Relaxed crystal structures

MgBeTeS (R3m), relaxed in r2SCAN+rVV10:
{"group": "R3m", "cell": {"a": 4.008, "c": 19.579}, "sites": [["Mg", "3a", 0, 0, 0], ["Te", "3a", 0, 0, 0.1425], ["Be", "3a", 0, 0, 0.5199], ["S", "3a", 0, 0, 0.6266]]}

MgBeTe2 (P-4m2), relaxed in r2SCAN+rVV10:
{"group": "P-4m2", "cell": {"a": 4.203, "c": 6.246}, "sites": [["Mg", "1a", 0, 0, 0], ["Be", "1c", 0.5, 0.5, 0.5], ["Te", "2g", 0, 0.5, 0.2847]]}

Mg2BeTeSe2 (Imm2), relaxed in r2SCAN+rVV10:
{"group": "Imm2", "cell": {"a": 4.107, "b": 12.193, "c": 5.957}, "sites": [["Be", "2a", 0, 0, 0], ["Mg", "4d", 0, 0.3285, 0.0414], ["Te", "2b", 0, 0.5, 0.7351], ["Se", "4d", 0, 0.1546, 0.7966]]}

Mg2BeTeSe2 (P3m1), relaxed in r2SCAN+rVV10:
{"group": "P3m1", "cell": {"a": 4.121, "c": 10.178}, "sites": [["Mg", "1a", 0, 0, 0], ["Te", "1a", 0, 0, 0.2739], ["Be", "1b", "1/3", "2/3", 0.3528], ["Se", "1b", "1/3", "2/3", 0.5713], ["Mg", "1c", "2/3", "1/3", 0.6589], ["Se", "1c", "2/3", "1/3", 0.9104]]}

Mg3BeTe4 (P-43m), relaxed in r2SCAN+rVV10:
{"group": "P-43m", "cell": {"a": 6.243}, "sites": [["Be", "1a", 0, 0, 0], ["Mg", "3c", 0, 0.5, 0.5], ["Te", "4e", 0.2308, 0.2308, 0.2308]]}
